Relaxed structures from a DFT study of interstitial H near the interface of amorphous Al2O3 on amorphous InGaZn4O7

They can include metastable forms and reference structures, such as a clean host or a free molecule. Learned potentials proposed many of the starting structures, and made any amorphous part.

A periodic cell (Al104Ga22HIn22O310Zn88, charge -1), relaxed in HSE06:
547
Lattice="11 11 0 -11 11 0 0 0 25.5228" pbc="T T T"
Al -7.391 12.347 0.036
Al 3.624 12.366 0.007
Zn 3.593 15.389 0.05
Zn 3.489 4.381 0.061
Zn 0.56 1.357 0.161
O -2.452 7.767 0.164
Zn 0.564 12.373 0.173
O -5.587 14.875 0.212
O 5.557 14.937 0.17
O -2.424 18.754 0.188
Al -0.321 4.6 0.318
Zn 2.298 17.955 0.317
Zn 2.23 6.991 0.353
Zn -0.496 7.929 0.389
Zn 5.104 8.64 0.352
Zn -5.908 8.668 0.363
Al -0.301 15.622 0.356
Zn -0.454 18.914 0.397
Ga -4.33 11.524 0.457
Ga 6.652 11.49 0.483
O -4.003 9.746 0.574
O 6.994 9.717 0.56
In -3.423 16.831 0.62
In -3.445 5.834 0.662
O -7.802 8.845 0.761
O 3.212 8.853 0.757
O 2.973 5.636 1.432
O -4.997 7.218 1.416
O 6.022 7.208 1.426
Zn -2.387 13.347 1.36
Zn 8.622 13.297 1.406
O 3.003 16.615 1.439
O -7.076 12.864 1.696
O 3.965 12.885 1.67
O -0.557 1.571 1.816
O -0.569 12.588 1.821
O -3.247 15.024 2.044
O -3.217 3.976 2.066
O -0.127 4.488 2.101
O 0.867 7.628 2.091
In -3.259 8.465 2.1
In 7.747 8.458 2.108
O -4.141 12.392 2.074
O 6.87 12.355 2.091
O 0.857 18.627 2.098
O -0.162 15.531 2.155
In -5.3 14.21 2.257
In 5.736 14.202 2.257
Zn -6.535 6.537 2.382
Zn 4.464 6.528 2.365
O -2.361 6.595 2.549
Zn 1.347 5.726 2.572
Zn -8.643 8.902 2.588
Zn 2.378 8.916 2.59
Zn 1.362 16.74 2.567
O -2.301 17.64 2.611
Zn -0.31 10.924 2.762
Zn 10.709 10.916 2.785
O -1.467 9.372 2.94
O -1.476 20.394 2.943
O 1.675 10.704 3.028
Ga 3.059 11.987 3.022
Zn 0.335 2.811 3.149
O -9.326 10.686 3.054
Ga -7.952 11.966 3.052
Zn 0.33 13.82 3.142
O 4.852 4.887 3.314
O 4.885 15.884 3.306
Zn -0.506 7.718 3.532
Zn -0.55 18.69 3.513
In -2.064 4.838 3.634
O -7.211 7.927 3.62
O 3.794 7.925 3.613
O -4.043 9.593 3.631
O 6.948 9.591 3.63
In -2.057 15.834 3.627
O 2.17 2.45 3.811
O -6.6 11.024 3.846
O 4.386 11.036 3.838
Zn 6.303 11.644 3.845
Zn -4.69 11.657 3.825
O 2.181 13.466 3.782
O 5.565 13.548 4.35
O 1.95 5.479 4.447
Zn 5.297 8.929 4.438
Zn -5.716 8.956 4.43
O -5.458 13.55 4.354
O 1.955 16.473 4.448
In 3.429 3.869 4.636
Ga -2.36 10.021 4.586
Ga 8.638 10.013 4.588
In 3.44 14.879 4.618
O -0.788 3.421 4.68
O -0.793 14.394 4.694
Zn -5.233 5.72 4.836
O -0.725 11.171 4.768
O 10.274 11.171 4.786
Zn -5.247 16.715 4.832
O 0.927 8.406 4.869
O 0.906 19.382 4.859
O -1.04 6.332 5.015
Zn 2.609 7.327 5.072
Zn -9.97 10.33 5.142
Zn 1.049 10.361 5.091
O -1.044 17.301 5.062
Zn 2.597 18.328 5.074
O -3.412 5.023 5.287
O -3.33 11.438 5.342
O -3.425 16.012 5.27
O 7.667 11.423 5.357
O -4.65 7.374 5.555
O 6.344 7.363 5.562
In 0.381 4.847 5.737
Zn -6.747 11.469 5.732
Zn 4.24 11.46 5.727
In 0.385 15.832 5.742
O -2.077 8.648 5.785
O -2.084 19.631 5.775
Ga -2.872 6.875 5.902
Zn 9.41 12.528 5.949
Zn -1.578 12.563 5.917
Ga -2.875 17.857 5.9
O 4.633 4.64 6.088
O 4.64 15.64 6.08
O -5.907 9.745 6.195
O 5.085 9.739 6.19
O -8.605 11.212 6.209
O 2.384 11.207 6.211
In -4.556 14.221 6.176
In 6.444 14.217 6.179
In -0.253 7.963 6.591
In -0.262 18.939 6.585
O 1.791 3.585 6.676
O 1.798 14.58 6.679
O 3.24 18.731 6.849
O 3.24 7.726 6.85
Zn -4.364 10.813 6.901
Zn 6.622 10.807 6.909
Zn 1.507 1.659 7.027
O -5.634 12.462 7.021
O 5.356 12.457 7.013
Zn 1.509 12.657 7.039
O -2.816 13.458 7.143
O 8.183 13.456 7.149
Zn -5.688 8.132 7.221
Zn 5.308 8.13 7.229
O 0.55 6.17 7.417
O 0.561 17.163 7.429
Zn -8.254 9.586 7.461
Zn 2.741 9.582 7.463
O 0.734 20.433 7.537
O -0.306 1.464 7.609
O 0.745 9.409 7.596
O -0.307 12.464 7.603
O -2.275 6.913 7.727
O -2.279 17.91 7.73
Zn 4.682 5.123 7.973
Zn 4.682 16.123 7.968
Zn 2.311 6.797 8.245
O 6.254 15.049 8.186
O -4.745 15.05 8.186
Zn 2.316 17.796 8.244
Ga 1.968 3.832 8.528
O -5.4 6.764 8.534
O 5.599 6.764 8.541
O -4.23 9.673 8.452
O 6.762 9.665 8.457
Zn -1.304 13.86 8.549
Ga 1.969 14.835 8.531
Zn -1.295 2.861 8.556
Zn -6.767 12.183 8.579
Zn 4.236 12.181 8.58
Zn 0.036 10.833 8.662
Zn 0.035 21.824 8.657
Zn -3.687 5.637 8.824
Zn -4.012 13.372 8.8
Zn 6.995 13.378 8.809
Zn -3.689 16.636 8.829
O -7.168 10.301 8.925
O 3.832 10.299 8.924
O -8.449 13.117 8.894
O 2.557 13.12 8.9
Zn -0.75 5.726 8.959
Zn -0.749 16.727 8.959
O 3.111 5.121 9.112
In -2.674 8.525 9.125
In 8.322 8.519 9.127
O 3.117 16.122 9.115
O -2.212 4.473 9.347
O -2.211 15.475 9.348
O 0.396 4.01 9.427
O 0.396 15.01 9.427
O -1.5 10.129 9.712
O 9.498 10.124 9.71
O 2.395 7.715 9.886
O -5.321 12.413 9.934
O 5.687 12.41 9.933
O 2.38 18.728 9.877
Zn 5.707 10.247 10.103
Zn -5.294 10.25 10.094
O -2.446 13.049 10.078
O 8.562 13.045 10.086
O -0.53 7.112 10.285
O -9.827 10.964 10.265
O 1.177 10.97 10.27
O -0.535 18.117 10.285
O -3.454 7.105 10.409
Zn -5.465 7.282 10.399
Zn 5.531 7.28 10.404
O -3.457 18.104 10.417
In -8.148 9.613 10.695
In 2.852 9.611 10.694
Ga -2.435 11.381 10.831
Ga 8.565 11.374 10.834
In -8.856 12.69 10.982
In 2.151 12.691 10.988
Ga -2.573 3.679 11.114
Ga 1.107 7.256 11.078
Ga -2.581 14.683 11.11
Ga 1.102 18.261 11.077
Zn 3.475 5.106 11.232
O -6.23 8.849 11.244
O 4.77 8.848 11.25
Zn 3.478 16.104 11.235
Zn 0.41 4.397 11.393
Zn -0.215 9.973 11.406
O -3.831 10.41 11.384
O 7.171 10.405 11.395
Ga -5.601 13.474 11.399
Ga 5.409 13.467 11.402
O -4.398 14.894 11.368
O 6.61 14.888 11.365
Zn 0.404 15.403 11.389
Zn -0.217 20.965 11.405
O -7.302 14.181 11.486
O 3.71 14.18 11.498
Zn -2.009 6.961 11.727
Zn -2.012 17.961 11.733
O -7.52 11.314 11.827
O 3.492 11.314 11.823
O -1.398 4.928 11.851
O -6.046 6.145 11.945
O -1.404 15.932 11.853
O 4.951 6.143 11.95
O 1.203 8.813 12.044
O 1.715 5.76 12.063
O 1.714 16.765 12.058
O 1.202 19.813 12.051
O 0.732 2.653 12.165
O -1.202 11.437 12.171
O 9.799 11.428 12.174
O 0.736 13.662 12.161
O -1.589 8.659 12.651
O -1.589 19.655 12.66
Zn -4.526 5.297 12.785
Zn -4.531 16.297 12.796
O -2.531 2.635 12.904
O -2.541 13.634 12.888
Zn -6.262 7.854 12.982
Zn 4.742 7.852 12.987
Zn -3.251 9.589 13.026
Zn 7.75 9.583 13.042
Ga -0.805 1.97 13.133
O -5.378 12.639 13.14
O 5.638 12.63 13.142
Ga -0.809 12.984 13.13
Al -6.886 11.534 13.426
Al 4.127 11.529 13.425
O -2.994 6.242 13.611
O -3.001 17.239 13.627
Zn 0.027 8.579 13.693
Zn 0.028 19.585 13.705
Zn -1.329 5.283 13.801
Zn -1.336 16.281 13.805
O 3.017 7.531 13.886
O 3.011 18.538 13.883
Al 2.015 6.067 14.041
Al 2.01 17.072 14.032
O -4.649 8.335 14.103
O 6.346 8.323 14.122
Ga -3.882 13.419 14.118
Ga 7.125 13.417 14.13
Zn 1.575 13.688 14.148
Zn -6.685 14.246 14.11
Zn 4.32 14.248 14.093
Zn 1.566 2.691 14.166
O 2.74 4.429 14.243
O 0.23 6.673 14.23
O 2.736 15.43 14.225
O 0.22 17.67 14.23
O -6.767 9.987 14.348
O 4.239 9.986 14.348
O -7.816 12.658 14.298
O 3.194 12.658 14.288
O 6.196 15.065 14.342
O 0.188 1.244 14.439
O -0.444 3.743 14.404
O 0.202 12.245 14.419
O -0.47 14.727 14.4
O -4.809 15.064 14.357
O 7.224 10.628 14.634
O -3.782 10.652 14.608
O 1.25 9.627 14.835
Al 2.866 8.918 14.95
O 1.246 20.632 14.857
Al -3.422 7.322 14.972
Al -8.139 8.919 14.955
Al -3.431 18.309 14.995
Al -5.197 9.77 15.257
Al 5.798 9.756 15.278
Al -10.633 11.001 15.583
Al 0.379 10.998 15.553
O -1.939 7.823 15.833
O -3.19 12.892 15.764
O 7.801 12.878 15.786
O -1.959 18.818 15.867
O 4.35 5.684 16.032
O 1.817 6.002 15.985
O -1.276 10.42 15.953
O 9.721 10.41 15.996
Al -2.861 11.184 15.979
Al 8.132 11.17 16.009
O 4.347 16.691 15.992
O 1.82 17.006 15.974
Al -0.226 3.79 16.122
Al 0.191 6.718 16.054
Al -0.236 14.761 16.116
Al 2.964 15.442 16.133
Al -5.097 15.767 16.078
Al 5.899 15.78 16.057
Al 0.183 17.705 16.054
Al 2.959 4.445 16.162
O -4.187 6.383 16.222
O -6.408 14.24 16.178
O 4.605 14.241 16.164
O 1.502 14.252 16.248
O -4.186 17.364 16.247
O 1.502 3.261 16.274
O -0.891 5.43 16.594
O -7.818 8.398 16.597
O 3.193 8.415 16.591
O -5.668 11.159 16.562
O 5.348 11.156 16.572
O -0.888 16.406 16.593
O -4.596 8.912 16.692
O 6.363 8.883 16.721
O -3.597 4.165 16.97
Al -1.26 8.963 16.962
O 0.931 11.532 17.049
O -3.593 15.145 17.001
Al -1.274 19.949 17.008
O 0.344 8.195 17.066
O -10.093 11.556 17.076
Al -6.163 12.774 17.125
Al 4.861 12.78 17.122
O 0.33 19.177 17.071
O -1.148 2.893 17.248
O -1.142 13.856 17.253
Al 3.532 6.485 17.433
Al 3.517 17.495 17.394
Al -2.444 5.367 17.545
Al 1.638 12.993 17.518
Al -3.031 13.514 17.535
Al 7.969 13.549 17.532
Al 1.621 2.01 17.552
Al -2.433 16.348 17.564
O -3.252 11.035 17.721
O 7.747 10.981 17.747
Al 6.442 7.441 17.82
Al -4.573 7.461 17.781
Al 1.936 8.657 17.832
Al 1.913 19.628 17.837
O 3.062 4.731 17.948
O 3.302 12.529 17.936
O 3.07 15.736 17.907
Al 6.09 10.231 17.999
Al -4.901 10.252 17.981
O -7.715 12.525 17.955
O -4.833 13.332 18.208
O 6.181 13.345 18.216
O -5.966 6.549 18.41
O 5.042 6.54 18.458
O -3.21 6.607 18.559
O 2.438 7.206 18.628
O -3.194 17.576 18.584
O 2.42 18.177 18.625
O -1.524 9.419 18.654
O -1.521 20.395 18.714
O -8.804 10.015 18.835
O 2.239 10.04 18.836
O 1.091 2.953 18.939
O 1.113 13.945 18.9
Al -0.804 3.074 19.103
O -1.841 4.572 19.096
O -5.031 8.813 19.052
O 5.996 8.806 19.098
O -2.21 12.897 19.107
O 8.799 12.889 19.077
Al -0.781 14.053 19.111
O -1.798 15.565 19.11
Al -7.677 11.309 19.244
O -5.916 11.119 19.324
Al -2.051 11.132 19.253
O 5.1 11.13 19.33
Al 8.951 11.127 19.254
Al 3.343 11.347 19.255
Al 2.503 4.2 19.512
Al 2.523 15.184 19.452
Al -5.258 14.101 19.713
Al 5.736 14.106 19.73
O -4.538 4.7 20.042
Al -0.982 8.497 20.044
O 1.122 5.322 20.058
Al -2.819 5.634 20.148
Al -5.79 5.945 20.061
Al 5.194 5.928 20.107
O 0.744 8.423 20.13
O -7.047 14.13 20.117
O 3.941 14.125 20.07
O -4.538 15.689 20.081
O 1.174 16.265 20.096
Al -1.036 19.476 20.143
O -0.307 11.245 20.21
Al -2.801 16.559 20.191
O 0.703 19.376 20.154
Al 2.03 6.971 20.332
O 10.687 11.276 20.253
Al 2.048 17.95 20.338
Al -9.834 10.123 20.425
Al 1.185 10.159 20.403
O -1.63 6.978 20.452
O -3.278 10.736 20.511
O 3.558 5.591 20.639
Al 5.057 8.642 20.589
Al -5.95 8.655 20.556
O 7.754 10.828 20.566
O 3.6 16.599 20.629
O -1.772 17.998 20.573
O -8.553 11.406 20.773
O 2.443 11.44 20.782
O -0.491 3.049 20.942
Al -4.887 11.342 20.864
Al 6.105 11.372 20.879
O -0.412 13.998 20.931
O 3.323 8.34 20.978
O -7.679 8.354 20.952
O -5.082 13.065 21.122
O 5.855 7.149 21.221
O -5.123 7.173 21.163
O 5.869 13.088 21.154
Al 0.526 4.404 21.409
Al 0.653 15.295 21.439
O -1.477 9.165 21.621
Al -0.253 1.445 21.655
O -5.695 9.984 21.661
O 5.305 9.996 21.661
Al -0.259 12.394 21.669
O -1.435 20.271 21.668
Al -6.692 13.628 21.843
Al 4.173 13.687 21.85
O 2.121 3.8 22.024
O -2.653 5.583 22.017
O 1.819 6.659 22.134
O 2.311 14.715 22.053
O -2.484 16.32 22.076
O 1.888 17.653 22.134
Al -1.962 7.322 22.168
Al -2.652 10.415 22.209
Al 8.418 10.517 22.229
O -10.015 10.048 22.345
O 0.936 10.108 22.343
Al -1.966 18.048 22.32
O -1.79 11.972 22.373
Al 3.246 5.339 22.505
O 9.247 12.147 22.536
Al 3.346 16.37 22.504
Al -8.636 11.315 22.558
Al 2.338 11.352 22.578
Al -8.007 8.098 22.727
Al 2.97 8.078 22.742
O -7.032 12.157 22.753
O 3.953 12.161 22.761
O -6.362 15.091 22.824
O 4.758 15.12 22.798
O 1.075 1.609 22.91
O -0.253 4.861 22.948
O -3.363 7.986 22.968
O -4.141 11.33 22.989
O 6.834 11.357 22.977
O 1.053 12.641 22.953
O 0.015 15.767 23.013
O -6.753 6.874 23.14
Al -5.002 7.245 23.059
Al 5.953 7.193 23.111
O 7.666 7.791 23.07
O 4.185 6.83 23.163
Al -2.065 4.629 23.341
O -0.57 7.516 23.277
O -0.53 18.463 23.26
Al -0.404 20.291 23.311
Al -0.391 9.336 23.356
Al -5.9 10.594 23.38
Al 5.061 10.591 23.369
O 7.566 14.403 23.397
Al -2.002 15.233 23.392
O -7.724 9.866 23.48
O 3.252 9.859 23.475
Al -2.95 12.707 23.523
Al 7.9 12.684 23.539
O -3.68 14.322 23.459
Al 0.804 6.372 23.647
H -1.401 13.756 23.571
Al 0.874 17.341 23.641
Al 1.627 3.265 23.739
Al 1.638 14.345 23.789
O -2.032 9.933 23.89
O 8.93 9.93 23.888
Al -5.065 15.203 24.049
Al 6.059 15.249 23.989
O 2.244 5.095 24.084
O -5.225 8.883 24.09
O 5.777 8.866 24.059
O 2.378 16.138 24.095
O -4.434 5.909 24.193
O 1.93 7.884 24.212
O 1.963 18.88 24.202
O -4.573 16.868 24.277
Al -3.307 8.905 24.549
Al 7.702 8.854 24.543
O 3.057 13.758 24.718
O -8.032 13.723 24.76
Al -8.887 9.574 24.977
Al 2.122 9.59 24.99
O 0.289 20.538 25.03
O 0.358 3.175 25.057
O -1.936 4.768 25.125
O 0.303 9.56 25.07
O -5.952 11.429 25.078
O 5.05 11.413 25.07
O -1.91 15.737 25.142
O 0.531 14.232 25.229
O -2.908 12.422 25.262
O 8.014 12.481 25.261
O 0.334 6.172 25.418
O 0.387 17.168 25.423
O -8.835 11.313 25.509
O 2.182 11.337 25.5
